Relaxed point defects in Nb2SiMnFe2 (Cmcm)

Each is one defect in a periodic cell, named by the atoms that it adds and removes. Nearby atoms may have rearranged, and its site needn't be the most stable one. Unless it was free, the lattice is the bulk crystal's, which may come from another functional.

One Nb vacancy (Fe16Mn8Nb15Si8, net moment 2.7 μB), relaxed in r2SCAN:
47
Lattice="4.8055 0 -7.9409 4.8055 0 7.9409 -4.8055 -8.438 0" pbc="T T T"
Si 2.397 -4.227 -7.937
Si 4.807 -0.009 -7.924
Fe 1.22 -7.714 -5.968
Mn 2.402 -5.657 -5.955
Fe 3.624 -3.501 -5.958
Mn 4.808 -1.44 -5.948
Nb 0.036 -5.646 -4.526
Nb 2.405 -1.395 -4.481
Si -0.002 -8.437 -3.974
Si 2.401 -4.212 -3.975
Nb 4.797 -2.806 -3.456
Nb 2.394 -7.024 -3.441
Mn 0 -7.008 -1.973
Fe -1.181 -4.945 -1.98
Fe 1.176 -4.943 -1.983
Fe 3.623 -4.942 -1.971
Mn 2.394 -2.789 -1.992
Fe 1.218 -0.714 -1.979
Fe 3.576 -0.716 -1.978
Fe 6.029 -0.718 -1.971
Nb -2.416 -7.035 -0.469
Nb 2.425 -7.016 -0.457
Nb 4.807 -2.868 -0.466
Nb -0.017 -2.808 -0.491
Si 2.385 -4.215 -0.006
Si 4.806 -0.01 0.004
Mn 4.854 -5.656 0.432
Nb -0.032 -5.639 0.482
Nb 2.397 -1.442 0.499
Nb 7.204 -1.399 0.507
Fe -1.219 -7.728 1.991
Fe 1.218 -7.605 1.997
Fe 3.571 -7.589 1.97
Fe 1.175 -3.597 1.985
Fe 3.624 -3.648 1.974
Fe 5.981 -3.517 1.968
Mn 4.794 -1.445 1.994
Nb -0.037 -5.633 3.489
Nb 2.396 -1.43 3.472
Si -0.003 -8.436 3.98
Si 2.394 -4.232 3.967
Nb 2.403 -7.023 4.493
Nb 4.807 -2.824 4.465
Mn 0 -7.007 5.973
Fe 1.182 -4.944 5.961
Mn 2.406 -2.793 5.965
Fe 3.579 -0.712 5.97

One Mn vacancy (Fe16Mn7Nb16Si8, net moment 1.5 μB), relaxed in r2SCAN:
47
Lattice="4.8055 0 -7.9409 4.8055 0 7.9409 -4.8055 -8.438 0" pbc="T T T"
Si 4.806 -0.003 -7.936
Fe 1.223 -7.725 -5.956
Mn 2.411 -5.667 -5.956
Fe 3.624 -3.513 -5.956
Mn 4.806 -1.442 -5.956
Nb 0 -5.63 -4.481
Nb 2.431 -1.427 -4.465
Si 2.402 -4.231 -3.977
Si 4.806 -0.003 -3.975
Nb 2.399 -7.037 -3.472
Nb 4.806 -2.819 -3.472
Mn 0 -7.018 -1.986
Fe -1.179 -4.942 -1.989
Fe 1.179 -4.942 -1.989
Fe 3.626 -4.942 -1.982
Mn 2.403 -2.799 -1.985
Fe 1.222 -0.733 -1.984
Fe 3.584 -0.733 -1.986
Fe 6.027 -0.733 -1.986
Nb -2.407 -7.037 -0.499
Nb 2.407 -7.037 -0.499
Nb 0 -2.819 -0.499
Nb 4.806 -2.82 -0.505
Si -2.403 -4.231 0.007
Si 2.403 -4.231 0.007
Si 4.806 -0.019 0.016
Nb 0 -5.65 0.499
Nb 4.806 -5.63 0.51
Nb 2.375 -1.427 0.494
Nb 7.236 -1.427 0.494
Fe -1.216 -7.782 1.985
Fe 1.216 -7.782 1.985
Fe 3.582 -7.725 1.985
Mn 2.394 -5.667 1.985
Fe 1.181 -3.513 1.985
Fe 3.636 -3.412 1.985
Fe 5.975 -3.412 1.985
Nb 0 -5.65 3.472
Nb 2.375 -1.427 3.476
Si 2.403 -4.231 3.964
Si 4.806 -0.019 3.954
Nb 2.407 -7.037 4.469
Nb 4.806 -2.82 4.476
Mn 0 -7.018 5.956
Fe 1.179 -4.942 5.959
Mn 2.403 -2.799 5.956
Fe 3.584 -0.733 5.957

One Fe vacancy (Fe15Mn8Nb16Si8, net moment 1.9 μB), relaxed in r2SCAN:
47
Lattice="4.8055 0 -7.9409 4.8055 0 7.9409 -4.8055 -8.438 0" pbc="T T T"
Fe 1.229 -7.716 -5.956
Mn 2.355 -5.604 -5.956
Fe 3.575 -3.457 -5.956
Mn 4.817 -1.425 -5.956
Nb -0.027 -5.655 -4.463
Nb 2.423 -1.379 -4.46
Si 2.391 -4.204 -3.979
Si 4.809 -0.002 -3.972
Nb 2.401 -7.031 -3.475
Nb 4.81 -2.804 -3.46
Mn 0 -7.014 -1.981
Fe -1.187 -4.948 -1.976
Fe 1.174 -4.945 -1.985
Fe 3.618 -4.948 -1.994
Mn 2.404 -2.794 -1.987
Fe 1.229 -0.72 -1.984
Fe 3.585 -0.724 -1.981
Fe 6.034 -0.72 -1.987
Nb -2.404 -7.031 -0.495
Nb 2.401 -7.027 -0.501
Nb 0.004 -2.804 -0.511
Nb 4.793 -2.801 -0.507
Si 2.404 -4.216 0.004
Si 7.196 -4.204 0.008
Si 0.003 -0.002 0.002
Si 4.807 -0.005 0.008
Nb 4.778 -5.655 0.493
Nb -0.007 -5.625 0.5
Nb 2.407 -1.415 0.506
Nb 7.228 -1.379 0.49
Fe -1.225 -7.709 1.985
Fe 1.224 -7.715 1.985
Fe 3.582 -7.713 1.985
Mn 2.394 -5.641 1.985
Fe 1.163 -3.498 1.985
Fe 3.703 -3.542 1.985
Mn 4.87 -1.482 1.985
Nb -0.007 -5.625 3.471
Nb 2.407 -1.415 3.465
Si 2.404 -4.216 3.966
Si 4.807 -0.005 3.963
Nb 2.401 -7.027 4.471
Nb 4.793 -2.801 4.477
Mn 0 -7.014 5.951
Fe 1.174 -4.945 5.955
Mn 2.404 -2.794 5.958
Fe 3.585 -0.724 5.951

One Si vacancy (Fe16Mn8Nb16Si7), relaxed in r2SCAN:
47
Lattice="4.8055 0 -7.9409 4.8055 0 7.9409 -4.8055 -8.438 0" pbc="T T T"
Fe 1.21 -7.709 -6.032
Mn 2.405 -5.643 -5.956
Fe 3.629 -3.49 -5.959
Mn 4.806 -1.396 -6.049
Nb 0 -5.62 -4.476
Nb 2.401 -1.412 -4.479
Si 0 -8.431 -4.01
Si 2.404 -4.219 -3.971
Nb 2.401 -7.025 -3.462
Nb 4.806 -2.805 -3.486
Mn 0 -7.017 -2.002
Fe -1.181 -4.947 -1.991
Fe 1.181 -4.947 -1.991
Fe 3.629 -4.949 -1.982
Mn 2.405 -2.795 -1.986
Fe 3.581 -0.724 -1.996
Fe 6.03 -0.724 -1.996
Fe 1.21 -0.729 -1.91
Nb -2.381 -7.018 -0.49
Nb 2.381 -7.018 -0.49
Nb 0 -2.856 -0.502
Nb 4.806 -2.8 -0.496
Si -2.403 -4.219 0
Si 2.403 -4.219 0
Si 4.806 0 0
Nb 0 -5.638 0.496
Nb 4.806 -5.582 0.502
Nb 2.425 -1.42 0.49
Nb 7.186 -1.42 0.49
Fe 3.596 -7.709 1.909
Fe -1.225 -7.715 1.996
Fe 1.225 -7.715 1.996
Mn 2.401 -5.643 1.985
Fe 1.176 -3.49 1.982
Fe 3.625 -3.492 1.991
Fe 5.986 -3.492 1.991
Mn 4.806 -1.421 2.002
Nb 0 -5.633 3.486
Nb 2.405 -1.412 3.462
Si 2.402 -4.219 3.97
Si 4.806 -0.007 4.01
Nb 2.405 -7.025 4.479
Nb 4.806 -2.818 4.476
Mn 0 -7.043 6.05
Fe 1.176 -4.949 5.959
Mn 2.401 -2.795 5.955
Fe 3.596 -0.729 6.031
